Relaxed structures: Fm-3m PbS(100) on Pnnm RuSb2(101)

5 cells of PbS(100) on 2 of RuSb2(101), with [031] along [1-1-1]; the film is strained by +1.8% and +0.8% in the plane and −0.2% along its normal. The learned potential PET-MAD placed the film on the substrate, for up to three pairs of terminations. DFT then relaxed up to 6 Å on each side of the interface, with the rest of the substrate held and the rest of the film rigid, and the same atoms of each slab alone.

The interface (40 Pb, 32 Ru, 40 S and 64 Sb atoms), relaxed in r2SCAN+rVV10:
176
Lattice="6.6964 6.7652 0 -6.6964 6.7652 0 0 0 57.6" pbc="T T F"
Sb 2.377 2.922 6.806
Sb -5.718 6.298 6.814
Sb 0.979 6.298 6.814
Sb 2.377 9.687 6.806
Ru 0.081 3.941 7.365
Ru -3.424 7.328 7.368
Ru 3.272 7.328 7.368
Ru 0.081 10.707 7.365
Sb -0.964 1.546 7.583
Sb -2.373 4.936 7.577
Sb 4.323 4.936 7.577
Sb -0.964 8.311 7.583
Sb 0.96 4.754 9.604
Sb -4.303 8.145 9.605
Sb 2.394 8.145 9.605
Sb 0.96 11.519 9.604
Ru -0.013 2.309 10.099
Ru -3.334 5.695 10.099
Ru 3.362 5.695 10.099
Ru -0.013 9.074 10.099
Sb -2.395 3.307 10.558
Sb -0.946 6.682 10.558
Sb 5.75 6.682 10.558
Sb -2.395 10.072 10.558
Sb 0.948 3.236 12.374
Sb -4.296 6.618 12.374
Sb 2.4 6.618 12.374
Sb 0.948 10.001 12.374
Ru 0 0.809 12.888
Ru -3.348 4.191 12.888
Ru 3.348 4.191 12.888
Ru 0 7.574 12.888
Sb -0.948 5.147 13.401
Sb -2.4 8.53 13.401
Sb 4.296 8.53 13.401
Sb -0.948 11.912 13.401
Sb 0.948 1.721 15.195
Sb -4.296 5.103 15.195
Sb 2.4 5.103 15.195
Sb 0.948 8.486 15.195
Ru 0 6.059 15.708
Ru -3.348 9.442 15.708
Ru 3.348 9.442 15.708
Ru 0 12.824 15.708
Sb -0.948 3.632 16.221
Sb -2.4 7.015 16.221
Sb 4.296 7.015 16.221
Sb -0.948 10.398 16.221
Sb 2.4 3.589 18.015
Sb -5.748 6.971 18.015
Sb 0.948 6.971 18.015
Sb 2.4 10.354 18.015
Ru 0 4.544 18.528
Ru -3.348 7.927 18.528
Ru 3.348 7.927 18.528
Ru 0 11.31 18.528
Sb -0.948 2.118 19.042
Sb -2.4 5.5 19.042
Sb 4.296 5.5 19.042
Sb -0.948 8.883 19.042
Sb 0.948 5.456 20.835
Sb -4.296 8.839 20.835
Sb 2.4 8.839 20.835
Sb 0.948 12.222 20.835
Ru 0 3.03 21.348
Ru -3.348 6.412 21.348
Ru 3.348 6.412 21.348
Ru 0 9.795 21.348
Sb -2.4 3.985 21.862
Sb -0.948 7.368 21.862
Sb 5.748 7.368 21.862
Sb -2.4 10.751 21.862
Sb 0.967 3.913 23.666
Sb -4.308 7.301 23.676
Sb 2.395 7.309 23.661
Sb 0.952 10.681 23.67
Ru -3.365 4.899 24.113
Ru 0.007 8.286 24.142
Ru 0.001 1.518 24.217
Ru 3.353 4.894 24.207
Sb -2.408 2.473 24.635
Sb -0.952 5.823 24.575
Sb 5.758 5.864 24.701
Sb -2.4 9.239 24.657
Sb -4.317 5.737 26.519
Sb 2.387 5.767 26.547
Sb 0.951 2.357 26.608
Sb 1.001 9.077 26.559
Ru -0.035 6.73 26.805
Ru -3.332 3.383 26.864
Ru 3.347 3.397 27.085
Ru 0.004 13.514 27.062
Sb -2.352 7.673 27.245
Sb -0.957 11.044 27.316
Sb -1.054 4.432 27.452
Sb 4.299 7.79 27.517
S 2.585 3.805 29.393
S -5.776 6.536 29.422
Pb 0.778 6.742 29.545
Pb 2.619 10.665 29.55
Pb -0.073 2.344 30.07
S -1.463 5.011 30.142
S 3.854 7.833 30.108
Pb -2.898 8.251 30.145
S -0.287 9.32 30.137
Pb 5.152 5.313 30.23
Pb -0.017 9.238 32.93
S 0 2.435 32.971
Pb -1.444 5.184 32.962
S 1.285 6.492 33.042
S -2.76 7.843 33.031
Pb 3.828 7.953 33.028
S -1.398 11.957 33.045
Pb 2.531 3.932 33.086
Pb -5.399 6.492 33.065
S 2.614 10.58 33.05
Pb -0.08 2.472 35.942
S 2.599 3.825 35.942
S -1.419 5.178 35.942
S -5.437 6.531 35.942
Pb 1.26 6.531 35.942
Pb -2.758 7.884 35.942
S 3.938 7.884 35.942
S -0.08 9.237 35.942
Pb 2.599 10.59 35.942
Pb -1.419 11.943 35.942
S -0.08 2.472 38.909
Pb 2.599 3.825 38.909
Pb -1.419 5.178 38.909
Pb -5.437 6.531 38.909
S 1.26 6.531 38.909
S -2.758 7.884 38.909
Pb 3.938 7.884 38.909
Pb -0.08 9.237 38.909
S 2.599 10.59 38.909
S -1.419 11.943 38.909
Pb -0.08 2.472 41.876
S 2.599 3.825 41.876
S -1.419 5.178 41.876
S -5.437 6.531 41.876
Pb 1.26 6.531 41.876
Pb -2.758 7.884 41.876
S 3.938 7.884 41.876
S -0.08 9.237 41.876
Pb 2.599 10.59 41.876
Pb -1.419 11.943 41.876
S -0.08 2.472 44.843
Pb 2.599 3.825 44.843
Pb -1.419 5.178 44.843
Pb -5.437 6.531 44.843
S 1.26 6.531 44.843
S -2.758 7.884 44.843
Pb 3.938 7.884 44.843
Pb -0.08 9.237 44.843
S 2.599 10.59 44.843
S -1.419 11.943 44.843
Pb -0.076 2.467 47.946
Pb 1.263 6.527 47.946
Pb -2.755 7.88 47.946
Pb 2.603 10.586 47.946
Pb -1.415 11.939 47.946
S 2.611 3.801 47.984
S -1.407 5.154 47.984
S -5.424 6.507 47.984
S 3.951 7.86 47.984
S -0.067 9.213 47.984
S -0.042 2.384 50.711
Pb 2.567 3.909 50.745
Pb -1.451 5.262 50.745
S 1.297 6.443 50.711
Pb -5.468 6.615 50.745
S -2.721 7.796 50.711
Pb 3.906 7.968 50.745
Pb -0.111 9.322 50.745
S 2.636 10.502 50.711
S -1.382 11.855 50.711

The strained slab of Fm-3m PbS(100) alone (40 Pb and 40 S atoms), relaxed in r2SCAN+rVV10:
80
Lattice="6.6964 6.7652 0 -6.6964 6.7652 0 0 0 34.56" pbc="T T F"
Pb -0.102 2.587 6.928
Pb 1.236 6.648 6.93
Pb -2.782 8.002 6.928
Pb 2.578 10.705 6.926
Pb -1.44 12.065 6.925
S 2.649 3.779 6.961
S -1.371 5.13 6.963
S -5.385 6.482 6.963
S 3.989 7.835 6.964
S -0.033 9.189 6.965
S -0.053 2.483 9.69
Pb 2.615 3.857 9.726
Pb -1.4 5.214 9.725
S 1.288 6.545 9.688
Pb -5.418 6.565 9.726
S -2.732 7.898 9.688
Pb 3.958 7.915 9.724
Pb -0.06 9.268 9.729
S 2.628 10.602 9.688
S -1.39 11.952 9.688
Pb -0.067 2.51 12.832
S 2.612 3.863 12.832
S -1.406 5.216 12.832
S -5.424 6.569 12.832
Pb 1.273 6.569 12.832
Pb -2.745 7.923 12.832
S 3.951 7.923 12.832
S -0.066 9.275 12.832
Pb 2.612 10.629 12.832
Pb -1.406 11.982 12.832
S -0.067 2.51 15.799
Pb 2.612 3.863 15.799
Pb -1.406 5.216 15.799
Pb -5.424 6.569 15.799
S 1.273 6.569 15.799
S -2.745 7.923 15.799
Pb 3.951 7.923 15.799
Pb -0.066 9.275 15.799
S 2.612 10.629 15.799
S -1.406 11.982 15.799
Pb -0.067 2.51 18.766
S 2.612 3.863 18.766
S -1.406 5.216 18.766
S -5.424 6.569 18.766
Pb 1.273 6.569 18.766
Pb -2.745 7.923 18.766
S 3.951 7.923 18.766
S -0.066 9.275 18.766
Pb 2.612 10.629 18.766
Pb -1.406 11.982 18.766
S -0.067 2.51 21.733
Pb 2.612 3.863 21.733
Pb -1.406 5.216 21.733
Pb -5.424 6.569 21.733
S 1.273 6.569 21.733
S -2.745 7.923 21.733
Pb 3.951 7.923 21.733
Pb -0.066 9.275 21.733
S 2.612 10.629 21.733
S -1.406 11.982 21.733
Pb -0.063 2.506 24.836
Pb 1.276 6.565 24.836
Pb -2.741 7.918 24.836
Pb 2.616 10.624 24.836
Pb -1.402 11.977 24.836
S 2.624 3.839 24.874
S -1.393 5.192 24.874
S -5.411 6.545 24.874
S 3.964 7.898 24.874
S -0.054 9.252 24.874
S -0.029 2.422 27.601
Pb 2.58 3.948 27.635
Pb -1.437 5.301 27.635
S 1.31 6.481 27.601
Pb -5.455 6.654 27.635
S -2.708 7.835 27.601
Pb 3.92 8.007 27.635
Pb -0.098 9.36 27.635
S 2.649 10.541 27.601
S -1.368 11.894 27.601
